Relaxed surfaces of TiMoB4 (Immm)

Miller indices refer to the conventional cell with roughly a = 3.0 Å, b = 5.3 Å, c = 6.4 Å. A slab's termination, or an adsorbate's site, needn't be the most stable one. Unless it was free, the lattice is the bulk crystal's, which may come from another functional.

A (011) slab (16 B, 4 Mo and 4 Ti atoms), relaxed in r2SCAN with the first 10 atoms held:
24
Lattice="3.0431 0 0 1.5215 4.1518 0 0 0 29.6318" pbc="T T F"
Mo 3.043 4.117 11.775
B 3.043 1.776 12.13
B 3.043 0.669 13.481
Ti 1.522 2.45 13.811
B 1.522 0.079 14.14
B 3.043 3.123 15.491
Mo 3.043 0.782 15.846
B 1.522 2.593 16.2
B 1.522 1.486 17.551
Ti 3.043 3.266 17.881
B 3.043 1.618 7.426
Mo 1.522 3.35 7.845
B 1.522 0.983 7.869
B 3.043 4.057 9.398
Ti 3.043 1.663 9.774
B 1.522 3.436 10.06
B 1.522 2.328 11.434
B 3.043 0.899 18.233
B 1.522 3.922 19.582
Mo 1.522 1.582 19.89
B 3.043 3.374 20.306
B 3.043 2.307 21.889
Ti 1.522 4.089 21.877
B 1.522 1.695 22.232

A (112) slab (24 B, 6 Mo and 6 Ti atoms), relaxed in r2SCAN:
36
Lattice="4.4218 0 0 -2.0845 5.7105 0 0 0 25.5846" pbc="T T F"
B 0.855 0.326 7.407
B -0.18 3.167 7.422
B 0.93 1.964 7.748
Mo 3.121 1.145 7.84
Ti 2.07 3.995 7.777
B -0.144 4.811 7.827
B 1.92 2.33 9.398
B 0.897 5.174 9.371
Ti 0.78 0.284 9.765
Mo -0.27 3.156 9.752
B 2.978 1.1 10.07
B 1.954 3.963 10.058
B -0.357 1.493 11.421
B -1.418 4.338 11.443
Ti 1.849 2.298 11.784
Mo 0.806 5.161 11.768
B 0.691 0.262 12.095
B -0.38 3.107 12.123
B 1.72 0.641 13.49
B 0.707 3.507 13.461
Mo -0.479 1.452 13.817
Ti -1.522 4.316 13.8
B 1.746 2.276 14.141
B 0.684 5.121 14.163
B 2.795 2.651 15.527
B 1.772 5.513 15.515
Ti 1.632 0.619 15.819
Mo 0.597 3.457 15.833
B 3.852 1.439 16.214
B 2.829 4.284 16.187
Mo 1.628 5.468 17.744
B 0.471 1.803 17.758
Ti 2.679 2.618 17.808
B -0.602 4.65 17.836
B 1.557 0.577 18.178
B 0.507 3.446 18.163

A (102) slab (40 B, 10 Mo and 10 Ti atoms), relaxed in r2SCAN:
60
Lattice="5.2626 0 0 0 8.8486 0 0 0 24.667" pbc="T T F"
B 1.798 0.853 7.415
B 3.464 0.853 7.415
B 1.8 5.253 7.429
B 3.462 5.253 7.429
Ti 2.631 7.536 7.485
Mo 2.631 3.084 7.61
B 0.846 1.963 8.291
B 4.417 1.963 8.291
B 0.866 6.38 8.319
B 4.396 6.38 8.319
Ti 0 4.166 8.467
Mo 0 8.61 8.516
Ti 2.631 0.767 9.631
B 1.747 2.965 9.595
B 3.516 2.965 9.595
Mo 2.631 5.198 9.628
B 1.752 7.406 9.565
B 3.51 7.406 9.565
Mo 0 1.847 10.666
B 0.867 4.068 10.658
B 4.396 4.068 10.658
Ti 0 6.263 10.679
B 0.874 8.469 10.676
B 4.389 8.469 10.676
B 1.758 0.684 11.788
B 3.505 0.684 11.788
Ti 2.631 2.888 11.788
B 1.756 5.088 11.811
B 3.506 5.088 11.811
Mo 2.631 7.309 11.774
B 0.873 1.741 12.879
B 4.389 1.741 12.879
Mo 0 3.964 12.893
B 0.875 6.186 12.856
B 4.387 6.186 12.856
Ti 0 8.386 12.879
Mo 2.631 0.578 14.001
B 1.757 2.805 13.991
B 3.505 2.805 13.991
Ti 2.631 5.011 13.988
B 1.764 7.206 14.009
B 3.498 7.206 14.009
Ti 0 1.658 15.036
Mo 0 6.075 15.039
B 0.879 3.867 15.102
B 4.383 3.867 15.102
B 0.885 8.309 15.071
B 4.378 8.309 15.071
Mo 2.631 2.663 16.151
Ti 2.631 7.107 16.199
B 1.765 4.894 16.348
B 3.498 4.894 16.348
B 1.785 0.462 16.376
B 3.477 0.462 16.376
Mo 0 8.19 17.057
Ti 0 3.738 17.181
B 0.831 6.02 17.237
B 4.432 6.02 17.237
B 0.833 1.572 17.252
B 4.429 1.572 17.252

A (103) slab (48 B, 12 Mo and 12 Ti atoms), relaxed in r2SCAN:
72
Lattice="6.1704 0 0 -1.682 9.5201 0 0 0 25.2063" pbc="T T F"
Ti 6 0.084 7.502
B 3.765 0.216 7.874
B 4.463 1.72 7.896
B -0.218 5.007 7.935
B 0.521 6.506 7.912
Mo 2.211 1.835 8.433
Mo 4.504 6.631 8.431
B -0.13 2.06 8.499
B 0.616 3.626 8.538
B 2.084 6.746 8.539
B 2.823 8.315 8.504
Ti 4.475 3.723 9.115
Ti 0.541 8.46 9.124
B 2.135 3.867 9.414
B 2.863 5.417 9.436
B 0.63 0.678 9.513
B 4.363 8.604 9.514
Mo 4.486 0.792 10.054
Mo 0.571 5.552 10.054
B 2.134 0.941 10.446
B 2.863 2.532 10.428
B 4.358 5.699 10.432
B -1.052 7.278 10.449
Ti 2.787 7.399 10.848
Ti 0.557 2.656 10.854
B 4.406 2.784 11.272
B 5.147 4.353 11.268
B 0.486 7.534 11.283
B 1.231 9.108 11.283
Mo 2.82 4.489 11.733
Mo -1.109 9.254 11.704
B 5.149 1.449 12.188
B 0.48 4.625 12.189
B 1.228 6.203 12.195
B 2.725 9.386 12.193
Ti 2.823 1.578 12.604
Ti -1.095 6.335 12.603
B 0.501 1.709 13.011
B 1.248 3.287 13.018
B 2.749 6.463 13.018
B 3.492 8.046 13.013
Mo 5.079 3.424 13.474
Mo 1.156 8.178 13.502
B 1.242 0.378 13.923
B 2.751 3.559 13.938
B 3.492 5.128 13.934
B -1.184 8.325 13.924
Ti 5.112 0.513 14.359
Ti 1.171 5.256 14.352
B 2.78 0.634 14.757
B 3.541 2.214 14.775
B 5.036 5.381 14.779
B -0.405 6.971 14.76
Mo 1.157 2.36 15.152
Mo 3.412 7.12 15.152
B 1.098 7.234 15.693
B 1.854 8.828 15.692
B 5.036 2.495 15.77
B -0.406 4.045 15.792
Ti 3.424 4.189 16.092
Ti -0.495 8.973 16.083
B 5.815 1.167 16.667
B 1.112 4.286 16.668
B 1.858 5.852 16.707
B 3.394 9.117 16.703
Mo 3.395 1.281 16.776
Mo -0.482 6.078 16.773
B 1.207 1.407 17.294
B 1.946 2.906 17.271
B 3.435 6.192 17.31
B 4.133 7.697 17.332
Ti 1.899 7.829 17.704
